Relaxed structures from a DFT study of interstitial Cu at the coherent twin boundary on (111) in GaAs (F-43m); a rotation twin

They can include metastable forms, forms that only their symmetry keeps from distorting, and reference structures, such as a clean host or a free molecule. Many lattices were held, and may come from another functional. Learned potentials proposed many of the starting structures, and made any amorphous part.

A periodic cell with the fault and a point defect at one site (120 As, 1 Cu and 120 Ga atoms, charge +1), relaxed in r2SCAN:
241
Lattice="12.0318 -6.9465 0 0 13.8931 0 0 0 32.7749" pbc="T T T"
As 6.013 -3.471 2.429
As 10.021 -3.465 2.423
As 0.001 0 2.443
As 4.021 0.002 2.423
As 8.022 0 2.44
As 2.012 3.481 2.423
As 6.019 3.475 2.429
As 10.023 3.465 2.423
As 0 6.944 2.429
As 4.011 6.947 2.44
As 8.012 6.948 2.423
As 2.009 10.411 2.423
Ga 8.021 -4.63 3.23
Ga 2.023 -1.167 3.22
Ga 0.001 2.335 3.22
Ga 4.013 2.317 3.23
Ga 10.011 5.78 3.219
Ga 0.001 9.261 3.23
Ga 6.019 -1.161 3.251
Ga 10.029 -1.154 3.251
Ga 8.018 2.316 3.251
Ga 2.004 5.792 3.25
Ga 6.015 5.786 3.25
Ga 4.015 9.263 3.25
As 7.983 -4.608 5.689
As 2.078 -1.198 5.691
As 6.021 -1.153 5.712
As 10.021 -1.156 5.712
As 4.05 2.338 5.689
As 8.024 2.31 5.712
As 0.001 2.399 5.691
As 9.955 5.748 5.69
As 2.012 5.791 5.711
As 6.012 5.794 5.712
As 0.001 9.217 5.689
As 4.009 9.257 5.712
Cu 12.03 -6.947 5.886
Ga 9.937 -5.736 6.572
Ga 4.083 -2.356 6.607
Ga 8.022 -2.305 6.555
Ga 2.097 1.211 6.573
Ga 6.026 1.154 6.554
Ga 10.019 1.153 6.554
Ga 4.012 4.641 6.554
Ga 7.951 4.59 6.608
Ga 0.001 4.714 6.607
Ga 2.015 8.1 6.554
Ga 6.008 8.1 6.554
Ga 0.001 11.474 6.571
As 10.017 -5.783 9.024
As 4.019 -2.32 9.049
As 8.023 -2.315 9.018
As 2.016 1.163 9.025
As 6.016 1.158 9.018
As 10.027 1.159 9.018
As 0.001 4.64 9.049
As 4.011 4.631 9.018
As 8.014 4.627 9.05
As 2.006 8.105 9.018
As 6.017 8.104 9.018
As 0.001 11.566 9.024
Ga 2.005 -1.158 9.841
Ga 0 2.314 9.841
Ga 10.028 5.789 9.841
Ga 8.011 -4.625 9.855
Ga 6.026 -1.153 9.854
Ga 10.018 -1.151 9.854
Ga 4.021 2.322 9.855
Ga 8.02 2.304 9.854
Ga 2.015 5.795 9.854
Ga 6.006 5.794 9.854
Ga 0 9.25 9.854
Ga 4.012 9.251 9.854
As 8.02 -4.63 12.299
As 2.005 -1.157 12.289
As 6.02 -1.157 12.299
As 10.026 -1.156 12.299
As 0.001 2.314 12.289
As 4.013 2.317 12.299
As 8.021 2.313 12.3
As 2.008 5.791 12.299
As 6.015 5.79 12.299
As 10.029 5.789 12.289
As 0.001 9.26 12.298
As 4.012 9.259 12.299
Ga 6.015 -3.473 13.119
Ga 10.027 -3.473 13.113
Ga 0.001 -0.001 13.113
Ga 4.012 -0.001 13.113
Ga 8.022 0 13.124
Ga 2.006 3.474 13.113
Ga 6.018 3.474 13.119
Ga 10.027 3.473 13.113
Ga 0.001 6.945 13.119
Ga 4.011 6.946 13.123
Ga 8.022 6.946 13.113
Ga 2.006 10.419 13.113
As 6.017 -3.475 15.567
As 10.029 -3.475 15.563
As 0.002 -0.001 15.563
As 4.011 -0.002 15.563
As 8.023 -0.001 15.571
As 2.006 3.471 15.563
As 6.017 3.473 15.568
As 10.028 3.473 15.564
As 0.001 6.945 15.568
As 4.013 6.946 15.571
As 8.024 6.944 15.563
As 2.007 10.419 15.564
Ga 10.028 -5.791 16.383
Ga 4.011 -2.317 16.384
Ga 8.024 -2.318 16.384
Ga 2.007 1.156 16.382
Ga 6.016 1.156 16.385
Ga 10.028 1.158 16.385
Ga 0.001 4.629 16.384
Ga 4.01 4.629 16.385
Ga 8.023 4.63 16.384
Ga 2.006 8.104 16.385
Ga 6.019 8.103 16.385
Ga 0.001 11.576 16.383
As 4.012 -2.318 18.835
As 8.023 -2.318 18.836
As 2.006 1.155 18.834
As 6.016 1.156 18.836
As 10.028 1.156 18.836
As 0.001 4.628 18.836
As 4.011 4.629 18.836
As 8.023 4.629 18.835
As 2.007 8.103 18.836
As 6.018 8.102 18.836
As 10.028 8.102 18.834
As 0.002 11.576 18.835
Ga 6.017 -1.16 19.651
Ga 10.028 -1.16 19.651
Ga 0.001 2.313 19.651
Ga 4.011 2.313 19.652
Ga 8.022 2.314 19.651
Ga 2.006 5.787 19.652
Ga 6.017 5.786 19.651
Ga 10.028 5.787 19.651
Ga 0.001 9.26 19.652
Ga 4.012 9.26 19.651
Ga 8.023 9.26 19.652
Ga 2.006 12.733 19.651
As 6.017 -1.161 22.103
As 10.028 -1.16 22.103
As 0.001 2.313 22.103
As 4.011 2.313 22.103
As 8.022 2.314 22.103
As 2.006 5.787 22.103
As 6.017 5.786 22.103
As 10.028 5.786 22.103
As 0.001 9.26 22.103
As 4.012 9.26 22.103
As 8.023 9.26 22.103
As 2.007 12.733 22.103
Ga 10.028 -3.476 22.924
Ga 4.012 -0.003 22.924
Ga 8.022 -0.002 22.923
Ga 2.006 3.471 22.924
Ga 6.016 3.471 22.924
Ga 10.027 3.471 22.924
Ga 0.001 6.944 22.924
Ga 4.011 6.944 22.923
Ga 8.022 6.944 22.924
Ga 2.006 10.417 22.924
Ga 6.017 10.417 22.924
Ga 0.001 13.89 22.923
As 6.018 -3.475 25.392
As 10.028 -3.475 25.392
As 0.002 -0.002 25.392
As 4.012 -0.001 25.392
As 8.023 -0.002 25.391
As 2.007 3.471 25.392
As 6.018 3.471 25.393
As 10.029 3.472 25.392
As 0.002 6.945 25.392
As 4.013 6.945 25.391
As 8.023 6.945 25.392
As 2.007 10.418 25.392
Ga 8.024 -4.633 26.209
Ga 2.007 -1.159 26.207
Ga 6.018 -1.159 26.206
Ga 10.029 -1.159 26.206
Ga 0.002 2.314 26.207
Ga 4.013 2.314 26.208
Ga 8.024 2.314 26.206
Ga 2.008 5.787 26.206
Ga 6.018 5.787 26.206
Ga 10.029 5.787 26.207
Ga 0.002 9.261 26.208
Ga 4.013 9.26 26.206
As 8.022 -4.632 28.665
As 2.006 -1.158 28.662
As 6.017 -1.158 28.661
As 10.027 -1.159 28.661
As 0.001 2.315 28.662
As 4.012 2.315 28.665
As 8.023 2.314 28.661
As 2.007 5.787 28.661
As 6.018 5.789 28.661
As 10.028 5.788 28.662
As 0.001 9.261 28.665
As 4.011 9.261 28.661
Ga 10.029 -5.79 29.474
Ga 4.012 -2.316 29.471
Ga 8.022 -2.315 29.473
Ga 2.006 1.157 29.474
Ga 6.019 1.157 29.473
Ga 10.028 1.155 29.473
Ga 0.002 4.631 29.471
Ga 4.014 4.632 29.473
Ga 8.023 4.63 29.471
Ga 2.007 8.102 29.473
Ga 6.016 8.104 29.473
Ga 0.002 11.578 29.474
As 10.027 -5.788 31.935
As 4.011 -2.316 31.93
As 8.019 -2.314 31.933
As 2.008 1.158 31.935
As 6.02 1.159 31.933
As 10.026 1.154 31.933
As 0.001 4.63 31.93
As 4.015 4.633 31.933
As 8.023 4.631 31.93
As 2.007 8.1 31.933
As 6.013 8.105 31.933
As 0.001 11.577 31.935
Ga 6.015 -3.473 32.742
Ga 10.026 -3.47 32.738
Ga 0.002 0 32.743
Ga 4.016 0 32.738
Ga 2.009 3.476 32.738
Ga 6.019 3.474 32.743
Ga 10.027 3.469 32.738
Ga 0.001 6.945 32.743
Ga 8.019 6.947 32.738
Ga 2.008 10.416 32.738
Ga 8.022 0 32.752
Ga 4.012 6.946 32.751

A periodic cell with the fault and a point defect at one site (120 As, 1 Cu and 120 Ga atoms, charge +1), relaxed in r2SCAN:
241
Lattice="12.0318 -6.9465 0 0 13.8931 0 0 0 32.7749" pbc="T T T"
Ga 9.996 -3.47 0.015
Ga 4.119 -0.024 0.018
Ga 8.037 -0.005 0.002
Ga 6.029 3.485 0.004
Ga 10.019 3.474 0.001
Ga 8.025 6.949 -0.003
Ga 12.019 6.919 0.016
Ga 4.028 6.952 0.004
Ga 0.033 7.051 0.017
Ga 2.008 10.436 0.002
Ga 6.013 10.413 0.002
Ga 2.056 3.501 0.079
As 8.024 6.948 2.448
As 10.017 -3.474 2.461
As 4.015 0 2.46
As 8.021 0.001 2.451
As 1.998 3.469 2.498
As 6.019 3.476 2.452
As 10.024 3.473 2.451
As 0.002 6.95 2.459
As 4.015 6.948 2.452
As 12.027 6.94 2.461
As 2.006 10.419 2.451
As 6.014 10.418 2.452
Ga 12.012 -4.641 3.283
Ga 6.023 -1.162 3.279
Ga 10.022 -1.156 3.274
Ga 4.025 2.314 3.282
Ga 8.023 2.315 3.275
Ga 12.03 2.323 3.278
Ga 2.012 5.802 3.281
Ga 6.02 5.791 3.274
Ga 10.021 5.784 3.279
Ga 4.011 9.264 3.276
Ga 8.014 9.258 3.279
Ga 2.005 12.731 3.273
As 8.02 -4.631 5.726
As 12.029 -4.632 5.728
As 2.008 -1.157 5.721
As 6.018 -1.158 5.725
As 10.028 -1.156 5.722
As 4.013 2.316 5.728
As 8.021 2.316 5.723
As 2.006 5.791 5.727
As 6.018 5.79 5.722
As 10.025 5.788 5.726
As 0 9.264 5.725
As 4.01 9.263 5.723
Ga 4.012 -2.315 6.548
Ga 8.023 -2.315 6.548
Ga 2.006 1.158 6.548
Ga 10.027 1.16 6.548
Ga 0 4.633 6.548
Ga 4.014 4.634 6.548
Ga 8.021 4.63 6.55
Ga 0.001 11.58 6.548
Ga 6.019 1.158 6.551
Ga 2.006 8.107 6.55
Ga 6.015 8.105 6.55
Ga 10.024 8.103 6.551
As 10.026 -5.789 9.014
As 4.01 -2.315 9.012
As 8.022 -2.315 9.012
As 2.005 1.158 9.011
As 6.016 1.158 9.013
As 10.026 1.158 9.012
As 0 4.631 9.011
As 4.011 4.631 9.012
As 8.021 4.631 9.013
As 2.005 8.105 9.013
As 6.015 8.104 9.013
As 0 11.578 9.012
Ga 8.02 -4.631 9.832
Ga 2.005 -1.158 9.831
Ga 6.016 -1.158 9.831
Ga 10.026 -1.157 9.831
Ga -0.001 2.315 9.831
Ga 4.01 2.316 9.831
Ga 8.021 2.315 9.832
Ga 2.005 5.789 9.831
Ga 6.015 5.789 9.832
Ga 10.026 5.788 9.832
Ga -0.001 9.263 9.831
Ga 4.01 9.262 9.832
As 8.02 -4.63 12.282
As 2.005 -1.157 12.282
As 6.016 -1.157 12.282
As 10.026 -1.157 12.282
As 0 2.316 12.282
As 4.01 2.316 12.282
As 8.021 2.316 12.283
As 2.005 5.789 12.282
As 6.016 5.789 12.283
As 10.026 5.789 12.282
As -0.001 9.263 12.282
As 4.01 9.263 12.283
Ga 6.015 -3.473 13.097
Ga 10.026 -3.473 13.097
Ga -0.001 0.001 13.096
Ga 4.01 0.001 13.097
Ga 8.021 0 13.097
Ga 2.005 3.474 13.097
Ga 6.015 3.474 13.096
Ga 10.026 3.474 13.097
Ga -0.001 6.947 13.096
Ga 4.01 6.947 13.097
Ga 8.021 6.947 13.097
Ga 2.004 10.421 13.097
As 6.015 -3.472 15.551
As 10.026 -3.473 15.551
As -0.001 0.001 15.551
As 4.01 0.001 15.551
As 8.02 0 15.551
As 2.004 3.474 15.552
As 6.015 3.474 15.55
As 10.025 3.474 15.552
As -0.001 6.947 15.55
As 4.01 6.947 15.551
As 8.02 6.947 15.552
As 2.004 10.421 15.551
Ga 10.026 -5.788 16.365
Ga 4.009 -2.315 16.365
Ga 8.02 -2.315 16.365
Ga 12.03 -2.315 16.365
Ga 2.004 1.158 16.365
Ga 6.015 1.158 16.364
Ga 10.025 1.158 16.365
Ga 4.01 4.632 16.365
Ga 8.019 4.631 16.365
Ga 12.03 4.632 16.365
Ga 2.004 8.105 16.364
Ga 6.014 8.105 16.365
As 10.025 -5.788 18.822
As 4.009 -2.314 18.821
As 8.02 -2.315 18.822
As 2.004 1.159 18.822
As 6.016 1.158 18.82
As 10.025 1.159 18.821
As -0.001 4.632 18.822
As 4.01 4.632 18.822
As 8.02 4.632 18.821
As 12.03 4.632 18.822
As 2.004 8.107 18.82
As 6.014 8.105 18.821
Ga 8.019 -4.631 19.633
Ga 2.004 -1.157 19.633
Ga 6.014 -1.157 19.633
Ga 10.025 -1.157 19.633
Ga -0.001 2.316 19.633
Ga 4.011 2.316 19.631
Ga 8.02 2.317 19.634
Ga 12.03 2.316 19.633
Ga 2.004 5.792 19.631
Ga 6.014 5.79 19.634
Ga 10.024 5.79 19.634
Ga 4.009 9.263 19.633
As 6.014 -1.157 22.09
As 10.023 -1.155 22.091
As -0.001 2.317 22.092
As 4.013 2.314 22.088
As 8.021 2.318 22.091
As 12.03 2.316 22.09
As 2.005 5.795 22.088
As 6.014 5.79 22.091
As 10.023 5.789 22.091
As 4.01 9.264 22.09
As 8.018 9.261 22.091
As 2.004 12.734 22.09
Ga 6.015 -3.472 22.908
Ga 10.021 -3.472 22.903
Ga 4.008 -0.001 22.908
Ga 8.017 0.003 22.908
Ga 12.029 0.001 22.907
Ga 2.01 3.478 22.894
Ga 6.016 3.474 22.908
Ga 10.025 3.474 22.91
Ga 4.01 6.949 22.909
Ga 8.017 6.946 22.912
Ga 12.03 6.944 22.902
Ga 2.003 10.418 22.908
As 6.018 -3.472 25.382
As 10.018 -3.469 25.381
As 4.012 -0.003 25.383
As 8.017 0.004 25.381
As 12.029 0.004 25.382
As 2.035 3.492 25.371
As 6.021 3.475 25.382
As 10.028 3.477 25.383
As 8.015 6.944 25.387
As 12.03 6.939 25.38
As 4.014 6.952 25.383
As 2.006 10.415 25.381
Ga 0.025 2.331 26.101
Ga 6.018 -1.159 26.201
Ga 10.023 -1.151 26.19
Ga 4.025 2.31 26.195
Ga 8.025 2.319 26.201
Ga 2.006 5.806 26.196
Ga 6.01 5.786 26.207
Ga 10.018 5.79 26.204
Ga -0.001 9.266 26.201
Ga 4.015 9.266 26.201
Ga 8.016 9.256 26.204
Ga 2.008 12.73 26.19
As 11.99 -4.656 28.593
As 6.008 -1.16 28.66
As 9.976 -1.145 28.651
As 4.021 2.311 28.655
As 8.02 2.317 28.659
As 12.025 2.312 28.66
As 2.006 5.8 28.656
As 6 5.781 28.666
As 10.01 5.777 28.661
As 4.01 9.26 28.659
As 8.002 9.256 28.661
As 1.99 12.685 28.65
Ga 11.992 -2.237 29.43
Ga 2.055 1.085 29.429
Ga 7.996 -2.331 29.493
Ga 6.026 1.151 29.477
Ga 10.022 1.167 29.485
Ga 3.997 4.623 29.49
Ga 8.005 4.626 29.486
Ga 12.005 4.619 29.493
Ga 2.003 8.117 29.477
Ga 6.003 8.095 29.487
Ga 9.991 8.085 29.478
Ga 4.016 11.569 29.485
Cu 0.763 2.754 30.814
As 10.038 -5.782 31.94
As 4.015 -2.317 31.941
As 8.007 -2.315 31.946
As 6.054 1.178 31.933
As 10.028 1.162 31.941
As 4.022 4.638 31.949
As 8.025 4.638 31.942
As 12.025 4.619 31.946
As 2.041 8.127 31.933
As 6.024 8.105 31.942
As 11.992 -2.253 31.99
As 2.041 1.09 31.99

A periodic cell with the fault and a point defect at one site (120 As, 1 Cu and 120 Ga atoms, charge +1), relaxed in r2SCAN:
241
Lattice="12.0318 -6.9465 0 0 13.8931 0 0 0 32.7749" pbc="T T T"
As 10.022 -3.476 2.431
As 4.01 -0.044 2.407
As 8.026 -0.005 2.428
As 1.993 3.477 2.419
As 6.027 3.477 2.419
As 10.03 3.47 2.431
As 0.001 6.94 2.433
As 4.01 6.948 2.431
As 8.019 6.94 2.433
As 12.027 6.942 2.428
As 2.003 10.408 2.426
As 6.018 10.408 2.426
Ga 4.011 2.283 3.11
Ga 12.026 -4.636 3.236
Ga 6.029 -1.173 3.234
Ga 10.029 -1.162 3.249
Ga 8.026 2.31 3.236
Ga 2.01 5.792 3.25
Ga 6.01 5.792 3.25
Ga 10.024 5.785 3.248
Ga 0 9.255 3.249
Ga 8.021 9.255 3.249
Ga 1.992 12.72 3.234
Ga 4.011 9.262 3.25
As 4.008 2.37 5.594
As 8.017 -4.629 5.707
As 11.993 -4.599 5.699
As 6.024 -1.174 5.692
As 10.021 -1.152 5.707
As 8.055 2.347 5.7
As 2.003 5.806 5.709
As 6.015 5.805 5.709
As 10.029 5.794 5.706
As 0.002 9.264 5.707
As 4.009 9.273 5.708
As 1.994 12.719 5.693
Ga 4.01 -2.308 6.537
Ga 8.029 -2.321 6.541
Ga 1.921 1.142 6.458
Ga 6.096 1.142 6.459
Ga 10.039 1.158 6.54
Ga 12.022 4.626 6.541
Ga -0.001 4.66 6.538
Ga 4.009 4.659 6.532
Ga 8.019 4.66 6.538
Ga 2.007 8.119 6.54
Ga 6.012 8.118 6.54
Ga 10.011 8.103 6.54
Cu 4.007 1.481 7.793
As 10.022 -5.785 9.007
As 8.019 -2.32 9.01
As 12.027 -2.282 9.004
As 10.024 1.161 9.007
As 4.007 4.647 9.023
As 12.027 4.627 9.01
As 8.02 4.664 9.004
As 2.003 8.114 9.008
As 6.012 8.113 9.008
As 4.007 11.576 9.006
As 1.965 1.134 9.053
As 6.05 1.134 9.052
Ga 11.987 -4.577 9.835
Ga 10.01 -1.15 9.842
Ga 12.029 2.315 9.84
Ga 8.059 2.37 9.835
Ga 1.998 5.808 9.845
Ga 6.016 5.807 9.845
Ga 10.036 5.797 9.843
Ga 4.008 9.26 9.839
Ga 8.017 9.262 9.84
Ga 6.011 -1.193 9.856
Ga 2.003 12.699 9.856
Ga 4.007 2.394 10.02
As 12.029 -4.634 12.285
As 6.017 -1.172 12.301
As 10.025 -1.16 12.29
As 8.018 2.313 12.285
As 12.028 2.312 12.29
As 2.002 5.793 12.293
As 6.014 5.791 12.293
As 10.024 5.786 12.29
As 4.009 9.259 12.289
As 8.018 9.257 12.29
As 1.998 12.721 12.301
As 4.008 2.308 12.407
Ga 10.02 -3.476 13.111
Ga 4.007 -0.044 13.135
Ga 8.021 -0.004 13.111
Ga 12.026 0 13.115
Ga 1.975 3.49 13.136
Ga 6.04 3.489 13.137
Ga 10.027 3.471 13.111
Ga 4.008 6.947 13.116
Ga 8.022 6.945 13.114
Ga 12.027 6.942 13.113
Ga 2.002 10.406 13.12
Ga 6.014 10.407 13.121
As 10.027 -3.475 15.561
As -0.001 0 15.563
As 4.01 -0.009 15.58
As 8.022 0 15.561
As 1.999 3.475 15.58
As 6.021 3.475 15.581
As 10.025 3.472 15.562
As -0.001 6.945 15.565
As 4.011 6.947 15.565
As 8.022 6.945 15.564
As 2.005 10.415 15.568
As 6.016 10.416 15.569
Ga 8.022 -2.317 16.381
Ga 12.024 -2.313 16.392
Ga 2.002 1.155 16.387
Ga 6.019 1.154 16.387
Ga 10.026 1.157 16.383
Ga 4.01 4.634 16.387
Ga 8.027 4.633 16.392
Ga 2.004 8.101 16.387
Ga 6.017 8.101 16.386
Ga 10.025 8.103 16.383
Ga -0.001 11.575 16.381
Ga 4.01 11.568 16.393
As 10.028 -5.79 18.834
As 8.023 -2.316 18.833
As 2.006 1.156 18.837
As 6.017 1.156 18.837
As 10.028 1.157 18.834
As -0.001 4.631 18.84
As 4.012 4.63 18.838
As 8.024 4.631 18.841
As 2.006 8.103 18.836
As 6.017 8.103 18.836
As 0 11.577 18.833
As 4.012 11.574 18.841
Ga 8.022 -4.631 19.651
Ga 6.018 -1.16 19.652
Ga 10.026 -1.158 19.654
Ga 0 2.314 19.653
Ga 4.012 2.314 19.652
Ga 8.023 2.314 19.653
Ga 2.006 5.788 19.654
Ga 6.017 5.789 19.654
Ga 10.029 5.789 19.654
Ga 0.001 9.262 19.651
Ga 4.012 9.258 19.655
Ga 2.005 12.733 19.652
As 8.023 -4.632 22.102
As 2.006 -1.16 22.103
As 6.018 -1.16 22.103
As 10.027 -1.159 22.104
As 0.001 2.314 22.103
As 4.012 2.314 22.103
As 8.023 2.314 22.103
As 2.007 5.787 22.104
As 6.017 5.787 22.104
As 10.029 5.788 22.104
As 0.001 9.261 22.102
As 4.012 9.26 22.104
Ga 6.017 -3.475 22.923
Ga 10.028 -3.475 22.924
Ga 0.001 -0.001 22.924
Ga 4.012 -0.002 22.924
Ga 8.022 -0.002 22.924
Ga 2.007 3.471 22.924
Ga 6.017 3.472 22.924
Ga 10.028 3.472 22.924
Ga 0.001 6.945 22.923
Ga 4.011 6.944 22.924
Ga 8.023 6.946 22.923
Ga 2.006 10.418 22.924
As 6.018 -3.475 25.391
As 10.029 -3.475 25.391
As 0.002 -0.002 25.391
As 4.012 -0.002 25.391
As 8.023 -0.002 25.391
As 2.007 3.471 25.391
As 6.018 3.471 25.391
As 10.029 3.471 25.391
As 0.002 6.945 25.391
As 4.013 6.944 25.391
As 8.023 6.945 25.39
As 2.007 10.418 25.391
Ga 8.024 -4.633 26.207
Ga 2.007 -1.16 26.206
Ga 6.018 -1.16 26.206
Ga 10.029 -1.159 26.206
Ga 0.002 2.314 26.207
Ga 4.013 2.314 26.207
Ga 8.024 2.313 26.206
Ga 2.007 5.787 26.206
Ga 6.018 5.787 26.206
Ga 10.029 5.787 26.206
Ga 0.002 9.26 26.207
Ga 4.013 9.259 26.205
As 6.018 -1.162 28.66
As 10.028 -1.16 28.661
As 0.001 2.313 28.661
As 4.013 2.312 28.661
As 8.024 2.312 28.66
As 2.007 5.785 28.66
As 6.019 5.785 28.66
As 10.03 5.786 28.66
As 0.002 9.259 28.662
As 4.013 9.255 28.658
As 8.023 9.259 28.661
As 2.007 12.731 28.66
Ga 8.024 -2.319 29.473
Ga 2.007 1.154 29.47
Ga 6.019 1.154 29.471
Ga 10.03 1.155 29.474
Ga 0.001 4.629 29.471
Ga 4.013 4.628 29.471
Ga 8.025 4.628 29.471
Ga 2.007 8.1 29.473
Ga 6.019 8.1 29.473
Ga 10.028 8.101 29.474
Ga 0.002 11.574 29.473
Ga 4.013 11.57 29.466
As 8.023 -2.32 31.931
As 12.028 -2.318 31.928
As 2.006 1.153 31.929
As 6.019 1.153 31.929
As 10.029 1.154 31.933
As 4.012 4.629 31.93
As 8.027 4.629 31.928
As 2.006 8.097 31.931
As 6.018 8.098 31.931
As 10.026 8.099 31.933
As 0.002 11.573 31.932
As 4.012 11.563 31.922
Ga 10.026 -3.479 32.746
Ga 4.012 -0.015 32.722
Ga 8.024 -0.005 32.742
Ga 2.002 3.472 32.732
Ga 6.021 3.472 32.731
Ga 10.029 3.469 32.745
Ga 0.001 6.942 32.747
Ga 4.012 6.944 32.746
Ga 8.022 6.942 32.748
Ga 2.005 10.412 32.742
Ga 6.019 10.413 32.741
Ga 0 13.889 32.742
